Relaxed surfaces of Si4Hf3AsTe (Pmmn)

Miller indices refer to the conventional cell with roughly a = 3.6 Å, b = 3.6 Å, c = 25.5 Å. A slab's termination, or an adsorbate's site, needn't be the most stable one. Unless it was free, the lattice is the bulk crystal's, which may come from another functional.

A (001) slab (2 As, 6 Hf, 8 Si and 2 Te atoms), relaxed in r2SCAN:
18
Lattice="3.6363 0 0 0 3.6752 0 0 0 37.0352" pbc="T T F"
Te 0 1.838 7.51
Hf 1.818 0 8.924
Si 0 0 10.988
Si 1.818 1.838 10.984
Hf 0 1.838 13.12
Si 1.818 0 13.597
As 0 0 15.498
Hf 1.818 1.838 16.429
Si 1.818 0 18.513
Si 0 1.838 18.522
Hf 0 0 20.606
As 1.818 1.838 21.537
Si 0 1.838 23.438
Hf 1.818 0 23.916
Si 1.818 1.838 26.048
Si 0 0 26.052
Hf 0 1.838 28.111
Te 1.818 0 29.526

A (113) slab (10 As, 30 Hf, 40 Si and 10 Te atoms), relaxed in r2SCAN:
90
Lattice="5.1701 0 0 2.5025 26.6457 0 0 0 26.9707" pbc="T T F"
Si 1.366 3.778 7.502
Te 3.898 14.732 7.466
As 5.228 1.642 7.568
Si 2.554 18.245 7.633
Si 5.185 18.243 7.607
Hf 3.958 4.398 7.954
Hf 6.481 15.924 8.116
Hf 2.669 1.34 8.231
Si 3.887 25.519 8.6
Si 6.479 25.509 8.565
Te 3.966 9.525 8.699
As 2.577 22.23 8.724
Si 6.464 20.059 8.846
Hf 5.188 23.167 9.187
Hf 1.382 8.514 9.257
Hf 3.89 19.851 9.435
Si 2.664 6.22 9.613
Si 5.24 6.217 9.615
Te 1.324 13.666 10.032
Si 2.621 17.391 9.966
Si 5.191 17.413 9.953
Si 4.063 3.084 10.089
Hf 1.418 3.871 10.335
Hf 5.207 0.517 10.415
Hf 3.909 14.993 10.438
As 2.579 1.346 10.864
Si 3.912 24.793 11.002
Si 6.463 24.789 10.993
As 5.257 21.556 11.273
Hf 3.959 7.899 11.464
Hf 2.641 22.399 11.589
Hf 6.482 19.033 11.754
Te 1.371 9.355 11.889
Si 3.89 19.674 12.027
Si 2.647 5.586 12.1
Si 5.237 5.579 12.088
Si 2.628 16.565 12.37
Si 5.187 16.556 12.364
Te 3.916 12.882 12.585
Hf 3.955 3.138 12.741
Si 1.371 3.195 12.794
Hf 6.502 14.215 12.98
Hf 5.227 26.371 12.969
As 0.153 0.627 13.144
Si 3.868 24.019 13.485
Si 6.499 24.006 13.485
As 2.542 20.753 13.827
Hf 1.363 7.165 13.991
Hf 5.141 21.655 14.001
Hf 3.91 18.242 14.23
Si 6.494 18.185 14.177
Te 3.949 8.498 14.386
Si 2.678 4.824 14.607
Si 5.237 4.815 14.601
Si 3.975 1.705 14.944
Si 2.628 15.8 14.883
Si 5.218 15.794 14.871
Te 1.324 12.025 15.082
Hf 1.383 2.346 15.217
Hf 2.557 25.627 15.382
Hf 3.907 13.48 15.507
As 5.11 26.469 15.697
Si 3.904 23.237 15.978
Si 6.456 23.232 15.968
As 5.286 20.034 16.106
Hf 3.957 6.387 16.533
Hf 6.448 17.509 16.636
Hf 2.658 20.862 16.555
Te 1.371 7.714 16.938
Si 3.802 18.296 16.882
Si 2.674 3.967 17.018
Si 5.244 3.989 17.005
Si 2.625 15.162 17.355
Si 5.201 15.16 17.358
Hf 3.975 1.529 17.536
Hf 1.313 12.866 17.714
Hf 5.18 24.858 17.783
Si 1.402 1.321 18.125
As 2.62 25.795 18.247
Te 3.899 11.855 18.272
Si 3.889 22.516 18.405
Si 6.48 22.507 18.371
Hf 5.196 20.04 18.74
Hf 1.384 5.456 18.855
Hf 3.907 16.982 19.017
Si 5.311 3.134 19.337
Si 2.68 3.136 19.364
As 2.637 19.738 19.402
Te 3.968 6.648 19.504
Si 6.499 17.602 19.469

A (111) slab (8 As, 24 Hf, 32 Si and 8 Te atoms), relaxed in r2SCAN:
72
Lattice="5.1701 0 0 2.5575 25.623 0 0 0 25.2878" pbc="T T F"
Si 6.58 25.503 7.704
Si 1.381 4.217 7.92
Te 3.944 9.909 8.046
Si 2.623 18.18 8.097
Si 5.149 18.194 8.089
Hf 3.968 4.801 8.311
As 5.207 22.401 8.298
As 5.243 2.18 8.488
Te 6.504 14.726 8.7
Hf 2.641 23.25 8.683
Hf 1.36 9.058 8.811
Si 3.89 20.258 8.876
Hf 2.671 1.805 9.058
Hf 3.917 16.022 9.074
Hf 6.495 20.178 9.448
Si 2.644 6.876 9.609
Si 5.214 6.881 9.63
Si 3.923 25.208 10.108
Si 6.526 25.199 10.095
Si 2.639 17.873 10.548
Si 5.219 17.858 10.561
Si 4.004 4.076 10.722
Hf 1.389 4.694 10.737
Hf 3.928 8.868 11.1
As 2.649 22.141 11.074
Hf 5.232 23.012 11.121
Te 1.344 10.401 11.223
Hf 5.236 1.538 11.539
Te 3.936 14.258 11.454
Hf 6.521 15.654 11.555
As 2.622 2.313 11.675
Hf 3.927 19.834 11.966
Si 6.494 20.165 12.01
Si 2.611 6.71 12.178
Si 5.219 6.708 12.17
Si 3.918 24.971 12.591
Si 6.505 24.971 12.697
Si 2.646 17.611 13.118
Si 5.254 17.609 13.11
Si 1.371 4.154 13.278
Hf 3.938 4.485 13.322
As 5.243 22.006 13.613
Hf 1.344 8.666 13.733
Hf 2.63 22.781 13.749
Te 3.929 10.061 13.834
Te 6.521 13.918 14.065
Hf 2.633 1.307 14.167
As 5.216 2.178 14.214
Hf 3.938 15.451 14.188
Hf 6.476 19.626 14.551
Si 3.861 20.243 14.566
Si 5.226 6.446 14.74
Si 2.646 6.461 14.727
Si 3.897 24.743 15.193
Si 6.5 24.735 15.18
Si 2.651 17.439 15.658
Si 5.221 17.443 15.679
Hf 1.37 4.141 15.84
Hf 3.948 8.298 16.214
Hf 5.194 22.514 16.23
Si 3.975 4.061 16.412
Hf 6.505 15.261 16.477
Hf 5.224 1.07 16.605
Te 1.361 9.593 16.587
As 2.623 22.139 16.8
As 2.658 1.918 16.989
Hf 3.897 19.518 16.976
Si 2.716 6.125 17.198
Si 5.242 6.139 17.191
Te 3.921 14.41 17.242
Si 6.484 20.102 17.368
Si 3.842 24.439 17.584

A (113) slab (10 As, 30 Hf, 40 Si and 10 Te atoms), relaxed in r2SCAN:
90
Lattice="5.1701 0 0 2.5025 26.6457 0 0 0 27.9216" pbc="T T F"
Si 1.459 4.566 7.709
Si 2.672 6.866 7.747
Si 5.342 6.823 7.767
Te 3.849 15.26 7.831
Hf 4.006 4.569 8.341
As 5.247 1.999 8.391
Hf 2.667 1.281 8.744
Hf 6.434 15.809 8.854
Si 6.459 25.514 9.038
Si 3.866 25.508 9.055
As 2.575 22.197 9.216
Hf 1.437 8.518 9.466
Si 6.428 20.013 9.459
Te 4.022 9.857 9.555
Hf 5.169 23.117 9.676
Hf 3.841 19.845 10.008
Si 2.716 6.252 10.127
Si 5.284 6.255 10.135
Si 4.041 3.075 10.445
Te 1.277 13.6 10.525
Si 2.567 17.477 10.473
Si 5.137 17.489 10.453
Hf 1.419 3.879 10.646
Hf 5.19 0.501 10.915
Hf 3.861 15.058 11.02
As 2.567 1.357 11.356
Si 3.907 24.779 11.463
Si 6.454 24.77 11.461
As 5.238 21.545 11.768
Hf 4.007 7.974 11.885
Hf 2.632 22.394 12.078
Te 1.423 9.285 12.313
Hf 6.451 19.056 12.352
Si 2.709 5.574 12.561
Si 5.269 5.572 12.553
Si 3.867 19.647 12.58
Si 2.579 16.596 12.86
Si 5.148 16.591 12.861
Hf 3.999 3.134 13.122
Te 3.869 12.899 13.068
Si 1.412 3.321 13.177
Hf 5.226 26.361 13.434
Hf 6.452 14.232 13.511
As 0.16 0.617 13.587
Si 3.868 24.021 13.962
Si 6.499 24.004 13.959
As 2.535 20.763 14.335
Hf 1.413 7.148 14.41
Hf 5.142 21.664 14.487
Si 6.453 18.059 14.745
Hf 3.866 18.245 14.799
Te 3.997 8.481 14.853
Si 2.717 4.789 15.061
Si 5.287 4.784 15.062
Si 3.998 1.733 15.341
Si 2.596 15.808 15.369
Si 5.156 15.806 15.36
Hf 1.414 2.323 15.57
Te 1.272 12.094 15.609
Hf 2.566 25.631 15.844
Hf 3.858 13.406 16.037
As 5.13 26.481 16.154
Si 6.46 23.247 16.459
Si 3.914 23.256 16.461
As 5.298 20.023 16.566
Hf 4.004 6.322 16.902
Hf 2.675 20.878 17.006
Hf 6.446 17.501 17.276
Si 5.298 3.903 17.449
Te 1.418 7.78 17.396
Si 2.728 3.891 17.469
Si 3.824 18.305 17.477
Si 2.581 15.125 17.787
Si 5.149 15.128 17.794
Hf 4.025 1.535 17.914
Hf 5.199 24.909 18.245
Te 3.843 11.523 18.367
Si 1.438 1.367 18.463
Hf 1.259 12.862 18.455
As 2.623 25.829 18.705
Si 3.909 22.511 18.883
Si 6.502 22.517 18.867
Hf 1.431 5.571 19.067
Hf 5.199 20.099 19.177
As 2.618 19.381 19.531
Hf 3.859 16.81 19.58
Te 4.016 6.12 20.091
Si 5.193 14.513 20.175
Si 2.523 14.557 20.155
Si 6.406 16.814 20.213

A (111) slab (8 As, 24 Hf, 32 Si and 8 Te atoms), relaxed in r2SCAN:
72
Lattice="5.1701 0 0 2.5575 25.623 0 0 0 24.938" pbc="T T F"
Te 6.471 15.197 7.027
As 5.262 2.767 7.583
Hf 2.696 1.981 7.904
Hf 3.885 15.877 7.947
Si 3.922 20.708 7.945
Si 2.673 6.92 8.226
Si 5.195 6.916 8.203
Hf 6.493 20.064 8.245
Si 3.945 4.73 8.585
Si 3.926 25.292 8.634
Si 6.502 25.294 8.648
Hf 1.374 4.73 9.174
Si 2.597 17.848 9.181
Si 5.176 17.85 9.159
As 2.612 22.323 9.227
Te 1.384 10.205 9.461
Hf 3.968 8.858 9.588
Hf 5.205 23.039 9.637
Te 3.896 14.091 10.049
Hf 5.263 1.619 10.195
Hf 6.48 15.619 10.232
As 2.682 2.452 10.407
Si 2.687 6.761 10.688
Si 5.275 6.772 10.692
Hf 3.919 19.823 10.653
Si 6.531 20.403 10.76
Si 3.94 25.003 11.159
Si 6.499 25.003 11.164
Si 1.376 4.218 11.685
Hf 3.98 4.563 11.702
Si 2.614 17.53 11.703
Si 5.182 17.535 11.704
Hf 1.401 8.747 12.088
As 5.204 21.982 12.101
Hf 2.65 22.79 12.119
Te 3.986 10.136 12.258
Te 6.492 13.922 12.68
Hf 2.658 1.269 12.819
As 5.274 2.077 12.837
Hf 3.907 15.312 12.85
Si 2.694 6.528 13.235
Si 5.296 6.523 13.234
Hf 6.498 19.495 13.236
Si 3.932 19.841 13.253
Si 3.926 24.679 13.779
Si 6.537 24.678 13.774
Si 3.947 3.655 14.178
Si 5.203 17.287 14.246
Hf 1.389 4.235 14.285
Si 2.62 17.297 14.25
As 2.625 21.607 14.531
Hf 3.997 8.439 14.706
Hf 5.215 22.439 14.743
Te 1.411 9.967 14.889
Hf 0.102 1.02 15.301
Hf 6.509 15.2 15.35
Te 3.923 13.853 15.478
As 2.695 1.735 15.711
Si 2.71 6.21 15.757
Si 5.301 6.208 15.779
Hf 3.934 19.328 15.764
Si 3.939 24.39 16.304
Si 6.533 24.387 16.29
Si 6.533 19.328 16.354
Hf 3.985 3.995 16.693
Si 2.634 17.139 16.712
Si 5.282 17.142 16.735
Si 1.385 3.35 16.993
Hf 1.423 8.182 16.991
Hf 2.612 22.078 17.034
As 5.215 21.291 17.355
Te 4.006 8.861 17.911

A (112) slab (10 As, 30 Hf, 40 Si and 10 Te atoms), relaxed in r2SCAN:
90
Lattice="5.1701 0 0 -0.055 26.0112 0 0 0 27.284" pbc="T T F"
Si 4.031 18.936 7.114
Hf 1.438 19.521 7.588
Te 1.351 9.251 7.675
As 2.699 2.022 7.953
Hf 0.121 1.181 8.139
Hf 3.935 8.314 8.347
Si 0.162 17.23 8.253
Si 2.648 17.246 8.255
Te 3.988 13.745 8.576
Si 3.938 24.824 8.612
Si 1.349 24.832 8.664
As 2.664 21.691 8.874
Si 0.087 6.1 9.018
Si 2.6 6.093 8.996
Hf 1.406 14.951 9.111
Si 1.37 3.759 9.18
Hf 0.075 22.511 9.489
Hf 3.957 3.822 9.823
Hf 4.011 19.123 9.952
Si 1.445 19.857 10.109
Hf 2.734 0.597 10.431
Hf 1.365 7.948 10.622
As 0.175 1.422 10.654
Si 0.109 16.727 10.71
Si 2.667 16.721 10.73
Te 3.95 9.476 10.855
Si 1.337 24.288 11.124
Si 3.937 24.271 11.115
Te 1.397 13.002 11.274
Si 0.06 5.716 11.491
Si 2.687 5.716 11.489
Hf 3.976 14.42 11.518
As -0.023 21.015 11.736
Hf 2.598 21.955 11.828
Si 3.96 2.793 12.206
Hf 1.377 3.415 12.277
Si 3.97 18.37 12.444
Hf 1.384 18.555 12.449
Hf 0.06 0.002 12.9
As 2.642 0.9 13.167
Hf 3.965 7.532 13.17
Si 0.108 16.144 13.274
Si 2.681 16.151 13.27
Te 1.379 8.891 13.432
Si 1.379 23.707 13.643
Si 3.928 23.691 13.641
Te 3.984 12.497 13.852
Si 0.085 5.244 14.01
Si 2.682 5.237 14.014
Hf 1.398 13.855 14.114
As 2.721 20.487 14.117
Hf 0.133 21.385 14.384
Hf 3.979 2.832 14.835
Si 1.393 3.018 14.84
Hf 3.986 17.972 15.007
Si 1.402 18.594 15.078
As 0.216 0.373 15.548
Hf 2.709 25.444 15.456
Hf 1.386 6.967 15.766
Si 0.132 15.672 15.793
Si 2.676 15.672 15.795
Te 3.966 8.385 16.01
Si 1.371 23.127 16.17
Si 3.971 23.111 16.16
Te 1.413 11.912 16.429
Si 0.084 4.661 16.575
Si 2.696 4.666 16.554
As 0.018 19.966 16.63
Hf 3.998 13.44 16.662
Hf 2.629 20.79 16.853
Si 3.917 1.53 17.175
Hf 1.352 2.264 17.332
Hf 1.406 17.565 17.461
Hf 0.062 24.888 17.795
Si 3.992 17.629 18.104
Hf 3.957 6.437 18.173
Si 0.105 15.287 18.266
Si 2.762 15.295 18.288
As 2.644 25.707 18.41
Si 3.959 22.566 18.62
Te 1.375 7.642 18.708
Si 1.37 22.575 18.672
Hf 1.428 13.074 18.937
Si 2.715 4.142 19.029
Si 0.03 4.157 19.031
Hf 0.071 20.206 19.145
As 2.664 19.366 19.331
Te 4.012 12.137 19.609
Hf 3.925 1.867 19.696
Si 1.331 2.451 20.17

A (110) slab (8 As, 24 Hf, 32 Si and 8 Te atoms), relaxed in r2SCAN with the first 36 atoms held:
72
Lattice="5.1701 0 0 0 25.4923 0 0 0 24.0471" pbc="T T F"
Hf 2.613 2.087 10.085
As 0.028 3.022 10.085
Si 0.028 7.541 10.085
Si 2.613 7.551 10.085
Si 0.028 17.941 10.085
Si 2.613 17.951 10.085
As 2.613 22.471 10.085
Hf 0.028 23.405 10.085
Si 3.919 0.005 11.377
Si 3.919 4.926 11.377
Hf 1.334 5.411 11.377
Hf 3.919 9.606 11.377
Te 1.334 11.018 11.377
Te 3.919 14.475 11.377
Hf 1.334 15.886 11.377
Hf 3.919 20.082 11.377
Si 1.334 20.566 11.377
Si 1.334 25.487 11.377
Hf 0.055 2.087 12.67
As 2.64 3.022 12.67
Si 2.64 7.541 12.67
Si 0.055 7.551 12.67
Si 2.64 17.941 12.67
Si 0.055 17.951 12.67
As 0.055 22.471 12.67
Hf 2.64 23.405 12.67
Si 1.361 0.005 13.962
Si 1.361 4.926 13.962
Hf 3.946 5.411 13.962
Hf 1.361 9.606 13.962
Te 3.946 11.018 13.962
Te 1.361 14.475 13.962
Hf 3.946 15.886 13.962
Hf 1.361 20.082 13.962
Si 3.946 20.566 13.962
Si 3.946 25.487 13.962
As 2.601 3.136 7.426
As 0.016 22.357 7.426
Si 0.01 7.408 7.643
Si 2.546 7.391 7.605
Si 2.595 18.084 7.643
Si 5.131 18.101 7.605
Hf 0.025 2.229 7.713
Hf 2.61 23.263 7.713
Si 1.305 5.241 8.229
Si 3.89 20.252 8.229
Te 3.903 10.822 8.588
Te 1.318 14.67 8.588
Si 1.31 0.001 8.703
Si 3.896 -0.001 8.703
Hf 3.901 5.29 8.827
Hf 1.316 9.501 8.808
Hf 3.901 15.991 8.808
Hf 1.316 20.202 8.827
Hf 2.69 2.154 15.244
Hf 0.104 23.338 15.244
Si 0.098 7.481 15.255
Si 2.659 7.482 15.271
Si 0.074 18.011 15.271
Si 2.683 18.011 15.255
As 0.117 2.994 15.517
As 2.702 22.498 15.517
Hf 3.962 9.549 16.297
Hf 1.376 15.944 16.297
Si 1.372 0.02 16.393
Hf 1.357 5.333 16.421
Hf 3.942 20.159 16.421
Si 3.957 25.472 16.393
Si 3.933 4.658 16.721
Si 1.348 20.834 16.721
Te 1.376 10.388 17.088
Te 3.961 15.105 17.088
